Relaxed structures: Fdd2 Au2O3(110) on I4mm BaSrTi2O6(110) [perovskite (100)]

2 cells of Au2O3(110) on 2 of BaSrTi2O6(110), with [001] along [1-10]; the film is strained by +2.5% and −4.7% in the plane and +0.9% along its normal. The learned potential PET-MAD placed the film on the substrate, for up to three pairs of terminations. DFT then relaxed up to 6 Å on each side of the interface, with the rest of the substrate held and the rest of the film rigid, and the same atoms of each slab alone.

The interface (48 Au, 10 Ba, 132 O, 10 Sr and 20 Ti atoms), relaxed in r2SCAN+rVV10:
220
Lattice="5.5627 5.5914 0 -5.6204 5.5914 0 0 0 57.6" pbc="T T F"
O 1.283 1.476 7.119
O -1.562 4.243 7.125
O 1.266 4.208 7.107
O 4.03 4.243 7.125
O -1.569 7.025 7.113
O 4.023 7.025 7.113
O 1.254 7.067 7.119
O 1.237 9.8 7.107
Ti 0.057 2.826 7.223
Ti -2.761 5.622 7.226
Ti 2.831 5.622 7.226
Ti 0.028 8.417 7.223
Sr -2.791 2.828 8.947
Sr 2.8 2.828 8.947
Ba -0.007 0.033 9.026
Ba -0.036 5.625 9.026
O -0.091 2.837 9.082
O -2.889 5.633 9.084
O 2.703 5.633 9.084
O -0.119 8.428 9.082
O -1.517 7.027 11.05
O 4.075 7.027 11.05
O 1.296 1.448 11.067
Ti 0.034 2.813 11.076
O 1.292 4.233 11.065
O -1.503 4.256 11.056
O 4.089 4.256 11.056
Ti -2.775 5.61 11.077
Ti 2.817 5.61 11.077
O 1.267 7.039 11.067
Ti 0.005 8.404 11.076
O 1.263 9.825 11.065
Sr -0.007 0.007 13.022
Ba -2.834 2.819 13.022
Ba 2.758 2.819 13.022
O -0.063 2.852 13.022
O -2.881 5.64 13.022
Sr -0.036 5.598 13.022
O 2.711 5.64 13.022
O -0.092 8.443 13.022
O -1.458 1.45 14.998
O 1.331 1.457 14.993
Ti -0.013 2.794 14.993
O -4.268 4.246 14.988
O 1.324 4.246 14.988
O -1.479 4.253 14.993
O 4.112 4.253 14.993
Ti -2.823 5.59 14.993
Ti 2.768 5.59 14.993
O -1.487 7.042 14.998
O 1.302 7.048 14.993
Ti -0.042 8.386 14.993
Ba -0.024 0.024 16.965
Sr -2.817 2.803 16.965
O -0.071 2.844 16.965
Sr 2.774 2.803 16.965
O -2.874 5.647 16.965
Ba -0.053 5.615 16.965
O 2.718 5.647 16.965
O -0.099 8.436 16.965
O -1.458 1.45 18.932
O 1.331 1.457 18.937
Ti -0.013 2.794 18.937
O -4.268 4.246 18.942
O 1.324 4.246 18.942
O -1.479 4.253 18.937
O 4.112 4.253 18.937
Ti -2.823 5.59 18.937
Ti 2.768 5.59 18.937
O -1.487 7.042 18.932
O 1.302 7.048 18.937
Ti -0.042 8.386 18.937
Ba 2.756 2.813 20.899
O -0.086 2.869 20.936
O -2.857 5.636 20.879
Sr -0.068 5.613 20.918
O 2.691 5.648 20.937
O -0.073 8.443 20.878
Ba 2.721 8.411 20.914
Sr -0.05 11.164 20.91
O 1.293 1.478 22.806
O -4.249 4.266 22.795
O 4.1 4.285 22.812
O -1.44 7.034 22.779
Ti -0.035 2.79 22.867
O -1.459 4.241 22.935
O 1.322 4.239 22.915
Ti -2.841 5.566 22.864
Ti 2.742 5.579 22.864
O 1.332 7.034 22.926
Ti -0.061 8.356 22.861
O 4.082 7.061 22.951
O -2.925 5.791 24.699
O -0.146 8.514 24.704
Ba -0.059 0.074 24.808
Sr 2.754 2.86 24.773
Ba -0.034 5.572 24.945
Sr 2.719 8.355 24.896
O 0.071 2.755 25.095
O 2.795 5.466 25.068
O -4.046 4.243 26.394
O -1.361 7.135 26.396
Au -2.961 6.013 26.684
Au -0.151 8.794 26.688
O 1.732 7.123 26.943
O -1.179 4.275 27.017
Au 2.255 5.222 27.14
Au -0.522 2.422 27.154
O 0.142 0.556 27.345
O 2.828 3.342 27.288
Au -0.729 5.477 28.601
O -2.587 6.309 28.63
Au 2.084 8.28 28.588
O 0.221 9.112 28.629
O -1.712 1.855 28.728
O 1.053 4.671 28.725
Au -5.19 5.504 29.223
Au -2.433 8.3 29.186
O 3.376 4.562 29.829
O 0.611 1.764 29.87
O -2.945 3.879 30.047
O -0.174 6.689 30.034
Au -1.161 1.851 30.686
Au 1.617 4.652 30.68
O -2.311 7.805 31.203
O 0.469 10.587 31.223
O -0.26 4.399 31.515
Au -1.339 6.09 31.467
O 2.521 7.185 31.513
Au 1.446 8.875 31.471
O -0.48 1.757 32.565
O 2.301 4.553 32.565
Au -4.384 6.324 32.623
Au -1.603 9.12 32.623
O -2.658 5.365 32.844
O 0.123 8.161 32.844
Au -0.25 3.634 33.368
Au 2.531 6.43 33.368
O 1.828 1.908 34.086
O 4.609 4.704 34.086
O -0.233 5.462 34.081
O 2.549 8.258 34.081
Au -2.058 5.437 34.801
Au 0.723 8.233 34.801
O -0.306 3.042 35.325
O 2.475 5.838 35.325
Au 0.656 1.317 35.553
Au 3.438 4.112 35.553
O -3.938 5.194 35.604
O -1.157 7.99 35.604
Au 0.369 4.378 36.737
O -1.348 5.402 36.68
Au 3.15 7.173 36.737
O 1.433 8.198 36.68
O 2.095 3.418 36.959
O 4.876 6.214 36.959
Au -3.899 4.483 37.483
Au -1.118 7.279 37.483
O -1.821 2.757 38.201
O 0.96 5.553 38.201
O -3.882 6.311 38.196
O -1.1 9.107 38.196
Au -0.087 0.695 38.915
Au 2.695 3.49 38.915
O -1.174 6.687 39.439
O 1.607 9.482 39.439
O 0.814 3.247 39.719
Au -0.212 4.961 39.668
O 3.596 6.043 39.719
Au 2.57 7.757 39.668
O 0.623 0.66 40.795
O 3.404 3.455 40.795
Au -3.28 5.227 40.852
Au -0.499 8.022 40.852
O -1.555 4.267 41.074
O 1.227 7.063 41.074
Au 0.853 2.537 41.598
Au 3.635 5.332 41.598
O 0.871 4.364 42.31
O -2.689 6.402 42.316
O 3.652 7.16 42.31
O 0.092 9.198 42.316
Au -0.955 4.34 43.03
Au 1.827 7.135 43.03
O 0.797 1.944 43.554
O 3.578 4.74 43.554
O -2.835 4.096 43.833
Au -3.861 5.81 43.783
O -0.054 6.892 43.833
Au -1.079 8.606 43.783
O -0.245 4.304 44.909
O 2.537 7.1 44.909
Au 1.472 3.28 44.967
Au 4.253 6.076 44.967
O -2.415 7.909 45.171
O 0.366 10.705 45.171
Au -2.778 3.374 45.731
Au 0.003 6.17 45.731
O -0.719 1.63 46.443
O 2.062 4.425 46.443
O -2.774 5.206 46.448
O 0.007 8.001 46.448
Au -4.624 5.206 47.096
Au -1.843 8.001 47.096
O -0.105 5.515 47.671
O 2.677 8.31 47.671
Au 0.841 3.789 47.895
Au 3.622 6.584 47.895
O 1.938 2.131 47.974
O 4.719 4.927 47.974
Au -2.162 3.954 49.143
O -4.014 5.061 49.088
Au 0.619 6.75 49.143
O -1.232 7.856 49.088
O -0.416 3.112 49.271
O 2.365 5.908 49.271
Au -2.833 6.674 49.524
Au -0.052 9.47 49.524
O -1.763 5.335 50.493
O 1.018 8.131 50.493

The strained slab of Fdd2 Au2O3(110) alone (48 Au and 72 O atoms), relaxed in r2SCAN+rVV10:
120
Lattice="5.5627 5.5914 0 -5.6204 5.5914 0 0 0 38.4" pbc="T T F"
O 0.867 2.534 6.919
O -1.689 7.419 6.925
Au -3.386 6.99 7.837
O 1.358 7.329 8.166
Au -0.539 8.394 8.154
O -1.308 4.167 8.256
Au -0.441 2.405 8.408
Au 2.197 5.463 8.534
O 0.499 0.616 8.552
O 3.348 3.723 8.685
O -2.408 6.493 9.578
Au -0.757 5.401 9.708
Au 2.117 8.391 9.728
O 0.399 9.314 9.711
O -1.744 1.814 9.881
O 0.922 4.421 9.993
Au -5.022 5.592 10.441
Au -2.263 8.409 10.496
O 0.633 1.818 11.163
O 3.355 4.636 11.214
O -0.198 6.633 11.162
O -2.866 3.866 11.264
Au -1.189 1.81 11.874
Au 1.539 4.586 11.914
O -2.312 7.776 12.43
O 0.494 10.589 12.406
Au -1.349 6.053 12.635
O -0.323 4.339 12.707
O 2.491 7.147 12.7
Au 1.453 8.857 12.653
O -0.491 1.748 13.769
O 2.291 4.543 13.769
Au -4.394 6.315 13.826
Au -1.613 9.11 13.826
O -2.668 5.355 14.048
O 0.113 8.151 14.048
Au -0.261 3.625 14.572
Au 2.521 6.42 14.572
O 1.817 1.898 15.29
O 4.599 4.694 15.29
O -0.243 5.452 15.284
O 2.538 8.248 15.284
Au -2.068 5.427 16.004
Au 0.713 8.223 16.004
O -0.317 3.032 16.528
O 2.465 5.828 16.528
Au 0.646 1.307 16.757
Au 3.427 4.103 16.757
O -3.949 5.184 16.807
O -1.167 7.98 16.807
Au 0.358 4.368 17.941
O -1.358 5.392 17.884
Au 3.14 7.164 17.941
O 1.423 8.188 17.884
O 2.084 3.408 18.163
O 4.865 6.204 18.163
Au -3.91 4.474 18.687
Au -1.128 7.269 18.687
O -1.832 2.747 19.404
O 0.95 5.543 19.404
O -3.892 6.301 19.399
O -1.111 9.097 19.399
Au -0.097 0.685 20.119
Au 2.684 3.481 20.119
O -1.185 6.677 20.643
O 1.597 9.473 20.643
O 0.804 3.238 20.922
Au -0.222 4.952 20.871
O 3.585 6.033 20.922
Au 2.559 7.747 20.871
O 0.613 0.65 21.998
O 3.394 3.446 21.998
Au -3.291 5.217 22.056
Au -0.509 8.013 22.056
O -1.565 4.258 22.277
O 1.216 7.053 22.277
Au 0.843 2.527 22.801
Au 3.624 5.323 22.801
O 0.86 4.355 23.514
O -2.7 6.392 23.519
O 3.642 7.15 23.514
O 0.082 9.188 23.519
Au -0.965 4.33 24.234
Au 1.816 7.126 24.234
O 0.787 1.934 24.758
O 3.568 4.73 24.758
O -2.845 4.087 25.037
Au -3.871 5.801 24.986
O -0.064 6.882 25.037
Au -1.09 8.596 24.986
O -0.255 4.295 26.113
O 2.526 7.09 26.113
Au 1.462 3.27 26.17
Au 4.243 6.066 26.17
O -2.426 7.9 26.374
O 0.356 10.695 26.374
Au -2.789 3.364 26.935
Au -0.007 6.16 26.935
O -0.73 1.62 27.646
O 2.052 4.416 27.646
O -2.784 5.196 27.652
O -0.003 7.992 27.652
Au -4.635 5.196 28.3
Au -1.853 7.992 28.3
O -0.115 5.505 28.874
O 2.666 8.301 28.874
Au 0.83 3.779 29.098
Au 3.611 6.575 29.098
O 1.927 2.121 29.178
O 4.709 4.917 29.178
Au -2.172 3.944 30.347
O -4.024 5.051 30.291
Au 0.609 6.74 30.347
O -1.243 7.847 30.291
O -0.427 3.102 30.475
O 2.354 5.898 30.475
Au -2.843 6.664 30.727
Au -0.062 9.46 30.727
O -1.774 5.326 31.696
O 1.008 8.121 31.696

The interface (48 Au, 10 Ba, 132 O, 10 Sr and 20 Ti atoms), relaxed in r2SCAN+rVV10:
220
Lattice="5.5627 5.5914 0 -5.6204 5.5914 0 0 0 57.6" pbc="T T F"
Ba -2.823 2.816 7.019
Ba 2.768 2.816 7.019
O -0.051 2.867 7.03
O -2.901 5.625 7.03
O 2.69 5.625 7.03
O -0.08 8.458 7.03
Sr 0 0.008 7.304
Sr -0.028 5.6 7.304
Ti -0.013 2.805 8.927
Ti -2.827 5.598 8.927
Ti 2.765 5.598 8.927
O -1.474 7.025 8.938
O 4.118 7.025 8.938
Ti -0.042 8.396 8.927
O 1.347 1.451 8.954
O -1.475 4.235 8.952
O 1.336 4.23 8.971
O 4.117 4.235 8.952
O 1.318 7.042 8.954
O 1.307 9.822 8.971
Ba -0.02 0.023 10.984
Sr -2.814 2.807 10.98
O -0.078 2.838 10.957
Sr 2.778 2.807 10.98
Ba -0.049 5.615 10.984
O -2.868 5.651 10.957
O 2.723 5.651 10.957
O -0.107 8.43 10.957
O -1.458 1.45 12.908
O 1.331 1.457 12.913
Ti -0.013 2.794 12.913
O -4.268 4.246 12.918
O 1.324 4.246 12.918
O -1.479 4.253 12.913
O 4.112 4.253 12.913
Ti -2.823 5.59 12.913
Ti 2.768 5.59 12.913
O -1.487 7.042 12.908
O 1.302 7.048 12.913
Ti -0.042 8.386 12.913
Sr -0.007 0.007 14.885
Ba -2.834 2.819 14.885
Ba 2.758 2.819 14.885
O -0.063 2.852 14.885
O -2.881 5.64 14.885
Sr -0.036 5.598 14.885
O 2.711 5.64 14.885
O -0.092 8.443 14.885
O -1.458 1.45 16.862
O 1.331 1.457 16.857
Ti -0.013 2.794 16.857
O -4.268 4.246 16.852
O 1.324 4.246 16.852
O -1.479 4.253 16.857
O 4.112 4.253 16.857
Ti -2.823 5.59 16.857
Ti 2.768 5.59 16.857
O -1.487 7.042 16.862
O 1.302 7.048 16.857
Ti -0.042 8.386 16.857
Ba -0.024 0.024 18.829
Sr -2.817 2.803 18.829
O -0.071 2.844 18.829
Sr 2.774 2.803 18.829
O -2.874 5.647 18.829
Ba -0.053 5.615 18.829
O 2.718 5.647 18.829
O -0.099 8.436 18.829
Ti 2.728 5.705 20.747
O 1.361 1.418 20.784
Ti -0.047 2.905 20.754
O 1.321 4.2 20.788
O 4.139 4.214 20.772
O -1.456 7.013 20.802
O 4.081 7.018 20.763
O 1.324 9.801 20.802
O -1.437 4.199 20.855
Ti -2.868 5.665 20.869
O 1.329 6.985 20.867
Ti -0.102 8.468 20.858
Sr -0.011 0.058 22.623
Ba 2.763 2.84 22.71
O 2.837 5.531 22.738
O -0.025 2.644 22.752
O -2.852 5.666 22.788
O -0.105 8.476 22.806
Sr -0.17 5.776 22.863
Ba 2.624 8.511 22.86
O 1.228 4.17 24.486
Ti 0.009 2.873 24.571
Ti 2.812 5.675 24.554
O 4.119 6.89 24.574
O 0.888 10.219 24.648
O 1.215 6.733 24.738
O -1.735 7.3 24.695
O -1.577 3.963 24.813
Ti 0.033 8.774 25.147
Ti -2.677 5.926 25.222
O 1.174 1.682 25.528
O 3.861 4.362 25.459
O 1.588 8.583 26.196
O -1.153 5.759 26.315
Au -1.287 3.921 26.831
Au 1.473 6.743 26.758
O -3.428 5.696 27.149
O -0.662 8.496 27.126
Au 0.4 0.918 27.241
Au 3.158 3.701 27.234
O -1.388 1.931 27.405
O 1.391 4.757 27.399
Au 0.582 9.148 28.623
O -1.179 4.579 28.725
Au -2.188 6.355 28.652
O 1.594 7.382 28.659
O 2.514 2.527 28.789
O 5.289 5.32 28.775
Au 0.754 4.836 29.328
Au 3.521 7.612 29.321
O -0.199 2.114 29.982
O -3.778 4.162 30.047
O 2.601 4.917 29.981
O -0.986 6.971 30.069
Au -0.18 0.318 30.746
Au 2.605 3.12 30.749
O 0.191 4.835 31.294
O 2.966 7.63 31.29
Au -1.541 5.795 31.524
Au 1.235 8.587 31.514
O -3.253 6.832 31.57
O -0.474 9.624 31.568
O -0.234 1.032 32.631
O 2.548 3.828 32.631
Au -1.267 2.744 32.689
Au 1.514 5.54 32.689
O -2.235 4.465 32.91
O 0.546 7.261 32.91
Au -3.978 6.864 33.434
Au -1.197 9.659 33.434
O -2.151 6.891 34.147
O 0.631 9.686 34.147
O -0.095 3.341 34.152
O 2.686 6.137 34.152
Au -2.166 5.065 34.866
Au 0.615 7.861 34.866
O 1.05 1.213 35.391
O 3.831 4.009 35.391
Au -0.68 2.167 35.619
Au 2.101 4.962 35.619
O -2.4 3.184 35.67
O 0.382 5.979 35.67
O -2.205 5.775 36.746
O 0.576 8.571 36.746
Au -3.238 7.486 36.803
Au -0.457 10.282 36.803
O 1.414 3.616 37.025
O 4.195 6.411 37.025
Au -3.111 3.219 37.549
Au -0.329 6.015 37.549
O -1.283 3.246 38.261
O -4.847 5.288 38.267
O 1.498 6.042 38.261
O -2.066 8.084 38.267
Au -1.298 1.421 38.981
Au 1.483 4.216 38.981
O -0.921 5.955 39.505
O 1.86 8.751 39.505
Au -2.652 6.909 39.734
Au 0.13 9.705 39.734
O 1.25 2.335 39.784
O 4.031 5.13 39.784
O -1.337 2.13 40.861
Au -2.37 3.842 40.918
O 1.444 4.926 40.861
Au 0.411 6.637 40.918
O -3.339 5.562 41.14
O -0.557 8.358 41.14
Au 0.539 2.37 41.664
Au 3.32 5.166 41.664
O 2.366 2.397 42.376
O -1.198 4.439 42.381
O 5.148 5.193 42.376
O 1.583 7.235 42.381
Au -3.269 6.163 43.096
Au -0.488 8.959 43.096
O -0.054 2.311 43.62
O 2.728 5.106 43.62
Au -1.784 3.264 43.848
Au 0.998 6.06 43.848
O -3.503 4.282 43.899
O -0.722 7.077 43.899
Au 1.279 2.993 45.033
Au 4.06 5.788 45.033
O -3.308 6.873 44.975
O -0.527 9.668 44.975
O 0.308 4.721 45.236
O 3.089 7.516 45.236
Au -4.226 4.334 45.797
Au -1.444 7.13 45.797
O -0.36 0.793 46.508
O 2.421 3.589 46.508
O -2.394 4.348 46.514
O 0.387 7.144 46.514
Au -2.385 2.498 47.162
Au 0.397 5.294 47.162
O -2.099 7.019 47.736
O 0.682 9.815 47.736
Au 1.791 2.364 47.961
O 0.127 3.452 48.04
Au 4.572 5.159 47.961
O 2.909 6.248 48.04
O -2.533 3.108 49.154
Au -3.649 4.954 49.209
O 0.249 5.903 49.154
Au -0.867 7.749 49.209
O -4.5 6.695 49.337
O -1.718 9.49 49.337
Au -0.925 4.297 49.59
Au 1.856 7.092 49.59
O -2.269 5.359 50.558
O 0.512 8.155 50.558
